Relaxed crystal structures

RuI2 (P-3m1), relaxed in r2SCAN+rVV10:
{"group": "P-3m1", "cell": {"a": 3.977, "c": 6.214}, "sites": [["Ru", "1a", 0, 0, 0], ["I", "2d", "1/3", "2/3", 0.2276]]}

GeAt2 (P-3m1), relaxed in r2SCAN+rVV10:
{"group": "P-3m1", "cell": {"a": 4.315, "c": 7.034}, "sites": [["Ge", "1a", 0, 0, 0], ["At", "2d", "1/3", "2/3", 0.2578]]}
